Relaxed structures: I41/a SrWO4(001) on P-43m Cu3VSe4(110)

3 cells of SrWO4(001) on 2 of Cu3VSe4(110), with [100] along [001]; the film is strained by +2.6% and −3.3% in the plane and +0.6% along its normal. The learned potential PET-MAD placed the film on the substrate, for up to three pairs of terminations. DFT then relaxed up to 6 Å on each side of the interface, with the rest of the substrate held and the rest of the film rigid, and the same atoms of each slab alone.

The interface (36 Cu, 84 O, 48 Se, 21 Sr, 12 V and 21 W atoms), relaxed in r2SCAN+rVV10:
222
Lattice="5.5464 0 0 0 15.6877 0 0 0 60.48" pbc="T T F"
Se 4.11 0.018 7.634
Se 4.11 7.862 7.634
Cu 3.091 2.006 8.095
Cu 3.091 9.85 8.095
Cu 5.542 0.001 9.542
Se 1.463 5.954 9.492
Cu 5.542 7.845 9.542
Se 1.463 13.798 9.492
Se 1.378 1.976 9.618
V 2.76 7.822 9.569
Se 1.378 9.82 9.618
V 2.76 15.666 9.569
Cu 2.793 1.952 11.538
Cu 2.732 5.874 11.506
Se 4.127 7.818 11.478
Cu 2.793 9.796 11.538
Cu 2.732 13.717 11.506
Se 4.127 15.662 11.478
Se 4.128 3.928 11.572
Se 4.128 11.772 11.572
Se 1.415 2.002 13.488
Cu 0 3.922 13.488
V 2.773 3.922 13.488
Se 1.415 5.842 13.488
Se 1.415 9.845 13.488
Cu 0 11.766 13.488
V 2.773 11.766 13.488
Se 1.415 13.686 13.488
Cu 2.773 1.961 15.449
Se 4.131 3.922 15.409
Cu 2.773 5.883 15.449
Cu 2.773 9.805 15.449
Se 4.131 11.766 15.409
Cu 2.773 13.727 15.449
Se 4.131 0 15.49
Se 4.131 7.844 15.49
Cu 0 0 17.41
V 2.773 0 17.41
Se 1.415 1.92 17.41
Se 1.415 5.923 17.41
Cu 0 7.844 17.41
V 2.773 7.844 17.41
Se 1.415 9.764 17.41
Se 1.415 13.767 17.41
Se 4.131 0 19.331
Se 4.131 7.844 19.331
Cu 2.773 1.961 19.371
Se 4.131 3.922 19.412
Cu 2.773 5.883 19.371
Cu 2.773 9.805 19.371
Se 4.131 11.766 19.412
Cu 2.773 13.727 19.371
Se 1.415 2.002 21.332
Cu 0 3.922 21.332
V 2.773 3.922 21.332
Se 1.415 5.842 21.332
Se 1.415 9.845 21.332
Cu 0 11.766 21.332
V 2.773 11.766 21.332
Se 1.415 13.686 21.332
Se 4.131 0 23.334
Cu 2.773 1.961 23.293
Se 4.131 3.922 23.253
Cu 2.773 5.883 23.293
Se 4.131 7.844 23.334
Cu 2.773 9.805 23.293
Se 4.131 11.766 23.253
Cu 2.773 13.727 23.293
Cu 0 0 25.254
V 2.773 0 25.254
Se 1.415 1.92 25.254
Se 1.415 5.923 25.254
Cu 0 7.844 25.254
V 2.773 7.844 25.254
Se 1.415 9.764 25.254
Se 1.415 13.767 25.254
Cu 2.915 9.835 27.067
Se 4.283 11.788 27.121
Se 4.109 0.045 27.182
Se 4.152 7.818 27.158
Cu 2.841 13.71 27.233
Cu 2.655 1.973 27.298
Se 3.997 3.96 27.314
Cu 2.69 5.943 27.26
Se 1.62 9.753 29.029
Cu 0.231 11.664 28.994
V 2.989 11.575 29.069
V 2.596 4.021 29.206
Cu 5.397 4.015 29.233
Se 1.248 5.979 29.191
Se 1.313 2.122 29.275
Se 1.671 13.554 29.365
Se 4.412 11.142 30.87
Se 3.894 4.016 31.117
Cu 2.517 5.903 31.139
Cu 2.804 12.798 31.246
O 2.489 6.948 32.799
O 0.072 8.589 33.05
O 2.617 12.588 33.144
O 2.599 1.734 33.2
O 0.396 3.557 33.221
O 0.166 14.085 33.172
W 1.391 7.837 33.92
Sr 4.246 5.232 34.02
Sr 4.193 10.544 33.961
Sr 4.186 0.114 34.1
W 1.501 2.648 34.227
W 1.338 13.267 34.19
O 2.269 9.145 34.794
O 0.634 6.605 34.979
O 0.555 11.863 35.004
O 0.519 1.437 35.149
O 2.433 3.894 35.158
O 2.244 14.475 35.158
O 3.436 6.676 35.95
O 4.986 9.175 35.985
O 3.377 11.879 36.008
O 5.035 14.331 35.998
O 3.38 1.431 36.068
O 5.066 3.948 36.061
W 4.211 2.702 37.02
Sr 1.465 5.309 37.002
W 4.213 7.909 36.976
Sr 1.43 10.486 36.951
W 4.198 13.113 37.009
Sr 1.413 0.097 37.068
O 2.91 8.661 37.943
O 5.448 1.92 38.042
O 2.954 3.467 38.03
O 5.491 7.152 37.968
O 5.478 12.339 37.983
O 2.955 13.905 38.011
O 2.91 0.812 38.974
O 5.508 4.548 38.974
O 2.91 6.041 38.974
O 5.508 9.777 38.974
O 2.91 11.27 38.974
O 5.508 15.006 38.974
W 4.21 0.066 39.953
Sr 1.436 2.679 39.982
W 4.21 5.295 39.953
Sr 1.436 7.908 39.982
W 4.21 10.524 39.953
Sr 1.436 13.137 39.982
O 4.998 1.292 40.976
O 3.423 4.063 40.971
O 4.998 6.521 40.976
O 3.423 9.292 40.971
O 4.998 11.751 40.976
O 3.423 14.522 40.971
O 2.226 1.291 41.96
O 0.649 4.063 41.963
O 2.226 6.52 41.96
O 0.649 9.292 41.963
O 2.226 11.749 41.96
O 0.649 14.521 41.963
W 1.435 0.065 42.982
Sr 4.209 2.68 42.953
W 1.435 5.294 42.982
Sr 4.209 7.909 42.953
W 1.435 10.523 42.982
Sr 4.209 13.138 42.953
O 0.136 0.812 43.96
O 2.732 4.546 43.963
O 0.136 6.041 43.96
O 2.732 9.775 43.963
O 0.136 11.271 43.96
O 2.732 15.004 43.963
O 2.735 1.933 44.93
O 0.137 3.426 44.93
O 2.735 7.162 44.93
O 0.137 8.655 44.93
O 2.735 12.392 44.93
O 0.137 13.885 44.93
Sr 4.209 0.064 45.938
W 1.436 2.68 45.908
Sr 4.209 5.294 45.938
W 1.436 7.909 45.908
Sr 4.209 10.523 45.938
W 1.436 13.139 45.908
O 0.65 1.448 46.927
O 2.225 3.907 46.931
O 0.65 6.678 46.927
O 2.225 9.136 46.931
O 0.65 11.907 46.927
O 2.225 14.365 46.931
O 3.428 1.446 47.946
O 4.992 3.913 47.949
O 3.428 6.676 47.946
O 4.992 9.143 47.949
O 3.428 11.905 47.946
O 4.992 14.372 47.949
Sr 1.436 0.066 48.916
Sr 1.436 5.295 48.916
Sr 1.436 10.524 48.916
W 4.209 2.679 48.964
W 4.209 7.909 48.964
W 4.209 13.138 48.964
O 5.494 1.862 49.907
O 2.926 3.502 49.908
O 5.494 7.091 49.907
O 2.926 8.731 49.908
O 5.494 12.32 49.907
O 2.926 13.961 49.908
O 2.91 0.94 50.873
O 5.518 4.424 50.886
O 2.91 6.169 50.873
O 5.518 9.653 50.886
O 2.91 11.398 50.873
O 5.518 14.883 50.886
W 4.211 0.07 51.786
W 4.211 5.299 51.786
W 4.211 10.528 51.786
Sr 1.439 2.68 51.861
Sr 1.439 7.909 51.861
Sr 1.439 13.138 51.861
O 5.072 1.231 52.796
O 3.34 4.145 52.797
O 5.072 6.46 52.796
O 3.34 9.374 52.797
O 5.072 11.69 52.796
O 3.34 14.603 52.797

The strained slab of I41/a SrWO4(001) alone (84 O, 21 Sr and 21 W atoms), relaxed in r2SCAN+rVV10:
126
Lattice="5.5464 0 0 0 15.6877 0 0 0 33.6" pbc="T T F"
O 2.622 1.832 6.949
O 2.622 7.061 6.949
O 2.622 12.29 6.949
O 0.243 3.495 6.95
O 0.243 8.724 6.95
O 0.243 13.953 6.95
Sr 4.208 0.051 7.916
Sr 4.208 5.28 7.916
Sr 4.208 10.509 7.916
W 1.434 2.665 7.954
W 1.434 7.894 7.954
W 1.434 13.123 7.954
O 0.562 1.395 8.895
O 2.307 3.937 8.89
O 0.562 6.624 8.895
O 2.307 9.166 8.89
O 0.562 11.853 8.895
O 2.307 14.396 8.89
O 3.402 1.416 9.882
O 5.015 3.914 9.883
O 3.402 6.645 9.882
O 5.015 9.144 9.883
O 3.402 11.874 9.882
O 5.015 14.373 9.883
Sr 1.436 0.049 10.864
W 4.209 2.664 10.874
Sr 1.436 5.278 10.864
W 4.209 7.893 10.874
Sr 1.436 10.508 10.864
W 4.209 13.122 10.874
O 5.48 1.894 11.863
O 2.936 3.431 11.861
O 5.48 7.123 11.863
O 2.936 8.66 11.861
O 5.48 12.353 11.863
O 2.936 13.889 11.861
O 2.91 0.794 12.841
O 5.508 4.53 12.841
O 2.91 6.023 12.841
O 5.508 9.759 12.841
O 2.91 11.253 12.841
O 5.508 14.989 12.841
W 4.209 0.048 13.82
Sr 1.436 2.662 13.849
W 4.209 5.277 13.82
Sr 1.436 7.891 13.849
W 4.209 10.507 13.82
Sr 1.436 13.12 13.849
O 4.998 1.275 14.842
O 3.423 4.046 14.838
O 4.998 6.504 14.842
O 3.423 9.275 14.838
O 4.998 11.733 14.842
O 3.423 14.504 14.838
O 2.226 1.273 15.827
O 0.649 4.045 15.83
O 2.226 6.503 15.827
O 0.649 9.274 15.83
O 2.226 11.732 15.827
O 0.649 14.504 15.83
W 1.435 0.047 16.849
Sr 4.209 2.662 16.82
W 1.435 5.276 16.849
Sr 4.209 7.891 16.82
W 1.435 10.506 16.849
Sr 4.209 13.121 16.82
O 0.136 0.795 17.827
O 2.732 4.528 17.83
O 0.136 6.024 17.827
O 2.732 9.757 17.83
O 0.136 11.253 17.827
O 2.732 14.986 17.83
O 2.734 1.916 18.797
O 0.137 3.409 18.796
O 2.734 7.145 18.797
O 0.137 8.638 18.796
O 2.734 12.374 18.797
O 0.137 13.867 18.796
Sr 4.209 0.047 19.804
W 1.436 2.663 19.775
Sr 4.209 5.276 19.804
W 1.436 7.892 19.775
Sr 4.209 10.505 19.804
W 1.436 13.121 19.775
O 0.649 1.431 20.793
O 2.225 3.889 20.798
O 0.649 6.66 20.793
O 2.225 9.118 20.798
O 0.649 11.889 20.793
O 2.225 14.348 20.798
O 3.428 1.429 21.812
O 4.992 3.896 21.815
O 3.428 6.658 21.812
O 4.992 9.125 21.815
O 3.428 11.887 21.812
O 4.992 14.354 21.815
Sr 1.436 0.048 22.783
W 4.209 2.662 22.831
Sr 1.436 5.277 22.783
W 4.209 7.891 22.831
Sr 1.436 10.507 22.783
W 4.209 13.12 22.831
O 5.494 1.844 23.773
O 2.926 3.485 23.774
O 5.494 7.074 23.773
O 2.926 8.714 23.774
O 5.494 12.303 23.773
O 2.926 13.943 23.774
O 2.909 0.922 24.739
O 2.909 6.151 24.739
O 2.909 11.381 24.739
O 5.518 4.407 24.753
O 5.518 9.636 24.753
O 5.518 14.865 24.753
W 4.211 0.052 25.653
Sr 1.439 2.662 25.728
W 4.211 5.281 25.653
Sr 1.439 7.892 25.728
W 4.211 10.511 25.653
Sr 1.439 13.121 25.728
O 5.072 1.214 26.663
O 3.34 4.127 26.663
O 5.072 6.443 26.663
O 3.34 9.356 26.663
O 5.072 11.672 26.663
O 3.34 14.586 26.663
